Relaxed structures: Pm-3m SrZrO3(110) on I-42d CuGaS2(110)

3 cells of SrZrO3(110) on 2 of CuGaS2(110), with [1-11] along [1-10]; the film is strained by +4.6% and +3.2% in the plane and −2.7% along its normal. The learned potential PET-MAD placed the film on the substrate, for up to three pairs of terminations. DFT then relaxed up to 6 Å on each side of the interface, with the rest of the substrate held and the rest of the film rigid, and the same atoms of each slab alone.

The interface (24 Cu, 24 Ga, 63 O, 48 S, 21 Sr and 21 Zr atoms), relaxed in r2SCAN+rVV10:
201
Lattice="4.3727 6.0972 0 -8.5019 6.0972 0 0 0 56" pbc="T T F"
S -3.189 2.337 7.22
S -5.254 8.434 7.22
S -7.486 5.406 7.545
S -1.048 5.406 7.545
Cu -1.369 3.237 8.073
Ga -5.573 6.471 8.065
Ga 0.864 6.471 8.065
Cu -3.434 9.334 8.073
Cu -6.149 8.968 9.242
Cu 0.289 8.968 9.242
S -4.242 5.25 9.42
S 2.195 5.25 9.42
Ga -2.126 6.092 9.417
Ga 4.312 6.092 9.417
S 0.088 2.283 9.452
S -1.976 8.38 9.452
S -3.174 2.287 11.286
Ga -1.013 3.061 11.296
S -7.455 5.346 11.303
S -1.018 5.346 11.303
Cu -5.294 6.093 11.281
Cu 1.143 6.093 11.281
S -5.239 8.384 11.286
Ga -3.078 9.158 11.296
Cu 0 0 13.172
S 0.029 2.285 13.174
Ga -4.251 3.049 13.172
Ga 2.186 3.049 13.172
S -4.22 5.337 13.17
S 2.218 5.337 13.17
Cu -2.065 6.097 13.172
S -2.035 8.382 13.174
S -3.187 2.288 15.05
Cu -1.032 3.049 15.048
S -1.003 5.334 15.046
Ga -5.283 6.097 15.048
Ga 1.154 6.097 15.048
S -5.252 8.385 15.05
Cu -3.097 9.146 15.048
S -3.067 11.431 15.046
Ga 0 0 16.924
S 0.031 2.288 16.922
Cu -4.251 3.049 16.924
Cu 2.186 3.049 16.924
S -4.221 5.334 16.925
S 2.216 5.334 16.925
Ga -2.065 6.097 16.924
S -2.033 8.385 16.922
Ga -1.032 3.049 18.799
S -7.438 5.337 18.801
S -1.001 5.337 18.801
Cu -5.283 6.097 18.799
Cu 1.154 6.097 18.799
S -5.254 8.382 18.798
S 1.183 8.382 18.798
Ga -3.097 9.146 18.799
Cu 0 0 20.675
S 0.029 2.285 20.677
Ga -4.251 3.049 20.675
Ga 2.186 3.049 20.675
S -4.22 5.337 20.674
S 2.218 5.337 20.674
Cu -2.065 6.097 20.675
S -2.035 8.382 20.677
S -1.003 5.334 22.549
S -3.067 11.431 22.549
S -3.187 2.288 22.553
Cu -1.032 3.049 22.551
Ga -5.283 6.097 22.551
Ga 1.154 6.097 22.551
S -5.252 8.385 22.553
Cu -3.097 9.146 22.551
S -0.025 2.291 24.442
Cu -4.239 3.048 24.448
Cu 2.107 3.071 24.363
S -4.203 5.333 24.449
S 2.2 5.339 24.444
Ga -2.045 6.107 24.428
Ga 4.358 6.105 24.41
S -2.024 8.393 24.399
S -5.354 8.339 26.204
Ga -3.231 9.126 26.208
S -7.407 5.328 26.255
S -0.961 5.335 26.328
S 1.172 8.356 26.34
Ga -1.046 3.05 26.355
Cu -5.21 6.053 26.396
Cu 1.257 6.072 26.424
Cu -2.624 6.097 27.609
Cu -0.263 0.247 27.711
S -2.282 8.287 28.05
Ga -0.128 9.063 28.072
Ga -6.206 9.169 28.145
S 0.045 2.405 28.287
S -4.478 5.242 28.424
S 2.281 5.325 28.356
O -5.322 8.487 29.593
O 0.1 8.437 29.781
Sr -6.881 6.864 30.786
O -2.663 10.379 30.762
Sr 1.57 6.782 30.857
Zr -4.741 9.986 30.935
Zr -4.826 3.94 30.971
Sr -2.736 6.875 30.971
Zr -0.56 3.84 31.204
O 1.518 4.064 31.193
O -2.703 4.207 31.237
O -0.611 1.746 31.315
O -0.569 6 31.828
O -4.865 5.814 31.956
O 3.696 5.394 32.309
O -4.409 8.61 32.285
O -0.848 8.868 32.471
O -0.549 3.479 33.045
Zr -0.601 1.235 33.439
O -6.971 7.082 33.523
O 1.601 7.133 33.549
Zr -0.581 7.061 33.648
O -2.698 6.827 33.736
Zr -4.828 7.051 33.673
Sr -2.82 10.27 33.702
Sr -2.791 4.065 33.848
Sr 1.728 4.292 33.775
O -0.604 2.47 35.082
O -4.855 5.519 35.082
O -0.564 5.519 35.082
O 3.728 5.519 35.082
O -4.814 8.568 35.082
O -0.523 8.568 35.082
Zr -4.875 3.994 36.507
O -2.73 3.994 36.507
Zr -0.584 3.994 36.507
O 1.562 3.994 36.507
Sr -6.981 7.043 36.507
Sr -2.689 7.043 36.507
Sr 1.603 7.043 36.507
Zr -4.794 10.092 36.507
O -2.648 10.092 36.507
O -0.604 2.47 37.932
O -4.855 5.519 37.932
O -0.564 5.519 37.932
O 3.728 5.519 37.932
O -4.814 8.568 37.932
O -0.523 8.568 37.932
Zr -0.624 0.946 39.356
Sr -2.73 3.994 39.356
Sr 1.562 3.994 39.356
O -6.981 7.043 39.356
Zr -4.835 7.043 39.356
O -2.689 7.043 39.356
Zr -0.543 7.043 39.356
O 1.603 7.043 39.356
Sr -2.648 10.092 39.356
O -0.604 2.47 40.781
O -4.855 5.519 40.781
O -0.564 5.519 40.781
O 3.728 5.519 40.781
O -4.814 8.568 40.781
O -0.523 8.568 40.781
Zr -4.875 3.994 42.205
O -2.73 3.994 42.205
Zr -0.584 3.994 42.205
O 1.562 3.994 42.205
Sr -6.981 7.043 42.205
Sr -2.689 7.043 42.205
Sr 1.603 7.043 42.205
Zr -4.794 10.092 42.205
O -2.648 10.092 42.205
O -0.604 2.47 43.63
O -4.855 5.519 43.63
O -0.564 5.519 43.63
O 3.728 5.519 43.63
O -4.814 8.568 43.63
O -0.523 8.568 43.63
Sr -2.747 3.751 44.952
Sr 1.544 3.751 44.952
Sr -2.666 9.848 44.952
Zr -0.629 0.917 45.09
Zr -4.84 7.014 45.09
Zr -0.548 7.014 45.09
O -6.978 7.17 45.062
O -2.686 7.17 45.062
O 1.605 7.17 45.062
O -0.6 2.875 46.114
O -4.81 8.972 46.114
O -0.519 8.972 46.114
O -4.846 5.981 46.832
O -0.554 5.981 46.832
O 3.738 5.981 46.832
Zr -4.889 3.832 47.807
Zr -0.597 3.832 47.807
O -2.726 4.209 47.783
O 1.566 4.209 47.783
Zr -4.808 9.93 47.807
O -2.645 10.306 47.783
Sr -6.992 7.038 47.894
Sr -2.7 7.038 47.894
Sr 1.591 7.038 47.894
O -0.585 2.201 48.802
O -4.795 8.298 48.802
O -0.503 8.298 48.802

The strained slab of Pm-3m SrZrO3(110) alone (63 O, 21 Sr and 21 Zr atoms), relaxed in r2SCAN+rVV10:
105
Lattice="4.3727 6.0972 0 -8.5019 6.0972 0 0 0 32" pbc="T T F"
O -0.627 2.236 6.553
O -4.836 8.333 6.553
O -0.545 8.334 6.553
Sr -7.025 7.059 7.465
Sr -2.733 7.059 7.465
Sr 1.558 7.062 7.465
Zr -4.926 3.86 7.558
Zr -0.633 3.859 7.558
O -2.765 4.228 7.591
O 1.526 4.225 7.592
Zr -4.843 9.956 7.558
O -2.684 10.328 7.588
O -4.883 5.996 8.53
O -0.592 5.997 8.529
O 3.699 5.997 8.53
O -0.641 2.887 9.241
O -4.847 8.984 9.241
O -0.56 8.984 9.24
Zr -0.665 0.935 10.271
Zr -4.875 7.032 10.271
Zr -0.583 7.032 10.272
O -7.016 7.184 10.285
O -2.724 7.181 10.287
O 1.567 7.183 10.286
Sr -2.786 3.772 10.403
Sr 1.506 3.769 10.404
Sr -2.704 9.866 10.406
O -0.643 2.49 11.726
O -4.894 5.539 11.726
O -0.602 5.539 11.726
O 3.689 5.539 11.726
O -4.853 8.587 11.726
O -0.562 8.587 11.726
Zr -4.914 4.014 13.151
O -2.768 4.014 13.151
Zr -0.622 4.014 13.151
O 1.523 4.014 13.151
Sr -7.019 7.063 13.151
Sr -2.728 7.063 13.151
Sr 1.564 7.063 13.151
Zr -4.833 10.111 13.151
O -2.687 10.111 13.151
O -0.643 2.49 14.576
O -4.894 5.539 14.576
O -0.602 5.539 14.576
O 3.689 5.539 14.576
O -4.853 8.587 14.576
O -0.562 8.587 14.576
Zr -0.663 0.966 16
Sr -2.768 4.014 16
Sr 1.523 4.014 16
O -7.019 7.063 16
Zr -4.873 7.063 16
O -2.728 7.063 16
Zr -0.582 7.063 16
O 1.564 7.063 16
Sr -2.687 10.111 16
O -0.643 2.49 17.425
O -4.894 5.539 17.425
O -0.602 5.539 17.425
O 3.689 5.539 17.425
O -4.853 8.587 17.425
O -0.562 8.587 17.425
Zr -4.914 4.014 18.85
O -2.768 4.014 18.85
Zr -0.622 4.014 18.85
O 1.523 4.014 18.85
Sr -7.019 7.063 18.85
Sr -2.728 7.063 18.85
Sr 1.564 7.063 18.85
Zr -4.833 10.111 18.85
O -2.687 10.111 18.85
O -0.643 2.49 20.274
O -4.894 5.539 20.274
O -0.602 5.539 20.274
O 3.689 5.539 20.274
O -4.853 8.587 20.274
O -0.562 8.587 20.274
Sr -2.786 3.771 21.596
Sr 1.506 3.771 21.596
Sr -2.705 9.868 21.596
Zr -0.668 0.937 21.734
Zr -4.878 7.034 21.734
Zr -0.587 7.034 21.734
O -7.016 7.19 21.706
O -2.725 7.19 21.706
O 1.567 7.19 21.706
O -0.638 2.895 22.758
O -4.849 8.992 22.758
O -0.557 8.992 22.758
O -4.884 6.001 23.476
O -0.593 6.001 23.476
O 3.699 6.001 23.476
O -2.764 4.228 24.427
O 1.527 4.228 24.427
O -2.683 10.326 24.427
Zr -4.927 3.852 24.451
Zr -0.636 3.852 24.451
Sr -7.03 7.057 24.538
Sr -2.739 7.057 24.538
Sr 1.553 7.057 24.538
Zr -4.846 9.949 24.451
O -0.623 2.22 25.446
O -4.833 8.318 25.446
O -0.542 8.318 25.446
